Relaxed surfaces of UHf3C4 (Pmmm)

Miller indices refer to the conventional cell with roughly a = 6.7 Å, b = 4.8 Å, c = 3.3 Å. A slab's termination, or an adsorbate's site, needn't be the most stable one. Unless it was free, the lattice is the bulk crystal's, which may come from another functional.

A (010) slab (16 C, 12 Hf and 4 U atoms, net moment 0.7 μB), relaxed in r2SCAN with the first 16 atoms held:
32
Lattice="3.3336 0 0 0 6.7661 0 0 0 31.8645" pbc="T T F"
U 0 0 12.408
C 1.667 1.719 12.408
Hf 0 3.383 12.408
C 1.667 5.047 12.408
C 0 0 14.758
Hf 1.667 1.781 14.758
C 0 3.383 14.758
Hf 1.667 4.985 14.758
U 0 0 17.107
C 1.667 1.719 17.107
Hf 0 3.383 17.107
C 1.667 5.047 17.107
C 0 0 19.456
Hf 1.667 1.781 19.456
C 0 3.383 19.456
Hf 1.667 4.985 19.456
U 0 0 7.575
C 1.667 1.733 7.775
C 1.667 5.033 7.775
Hf 0 3.383 7.899
C 0 0 10.015
Hf 1.667 1.724 10.071
C 0 3.383 10.063
Hf 1.667 5.042 10.071
U 0 0 21.798
C 1.667 1.737 21.833
Hf 0 3.383 21.763
C 1.667 5.029 21.833
C 0 0 24.029
Hf 1.667 1.761 24.057
Hf 1.667 5.005 24.057
C 0 3.383 24.152

A (201) slab (40 C, 30 Hf and 10 U atoms), relaxed in r2SCAN:
80
Lattice="9.3968 0 0 0 9.499 0 0 0 25.043" pbc="T T F"
U 0 7.092 7.611
U 4.698 7.092 7.611
C 2.349 2.389 7.807
C 7.048 2.389 7.807
C 0 4.749 7.824
C 4.698 4.749 7.824
C 2.349 7.102 7.78
C 7.048 7.102 7.78
C 0 0.023 7.904
C 4.698 0.023 7.904
Hf 2.349 0.123 7.908
Hf 7.048 0.123 7.908
Hf 0 2.442 7.901
Hf 4.698 2.442 7.901
Hf 2.349 4.68 7.963
Hf 7.048 4.68 7.963
C 0 2.405 10.107
C 4.698 2.405 10.107
C 2.349 4.758 10.148
C 7.048 4.758 10.148
C 0 7.134 10.088
C 4.698 7.134 10.088
C 2.349 9.495 10.115
C 7.048 9.495 10.115
Hf 2.349 2.447 10.171
Hf 7.048 2.447 10.171
Hf 0 4.777 10.161
Hf 4.698 4.777 10.161
Hf 2.349 7.058 10.184
Hf 7.048 7.058 10.184
U 0 9.484 10.18
U 4.698 9.484 10.18
U 0 2.34 12.521
C 2.349 2.34 12.521
U 4.698 2.34 12.521
C 7.048 2.34 12.521
C 0 4.752 12.486
Hf 2.349 4.796 12.461
C 4.698 4.752 12.486
Hf 7.048 4.796 12.461
Hf 0 7.089 12.521
C 2.349 7.089 12.521
Hf 4.698 7.089 12.521
C 7.048 7.089 12.521
C 0 9.426 12.557
Hf 2.349 9.383 12.582
C 4.698 9.426 12.557
Hf 7.048 9.383 12.582
Hf 2.349 2.232 14.872
Hf 7.048 2.232 14.872
C 0 2.274 14.935
C 4.698 2.274 14.935
U 0 4.694 14.863
C 2.349 4.683 14.928
U 4.698 4.694 14.863
C 7.048 4.683 14.928
Hf 2.349 7.12 14.859
Hf 7.048 7.12 14.859
Hf 0 9.402 14.882
C 2.349 9.421 14.895
Hf 4.698 9.402 14.882
C 7.048 9.421 14.895
C 0 7.045 14.955
C 4.698 7.045 14.955
Hf 2.349 0 17.08
Hf 7.048 0 17.08
Hf 0 2.237 17.142
Hf 4.698 2.237 17.142
Hf 2.349 4.557 17.135
Hf 7.048 4.557 17.135
C 0 4.656 17.139
C 4.698 4.656 17.139
C 2.349 2.291 17.236
C 7.048 2.291 17.236
C 0 9.429 17.219
C 4.698 9.429 17.219
C 2.349 7.076 17.263
C 7.048 7.076 17.263
U 0 7.087 17.432
U 4.698 7.087 17.432
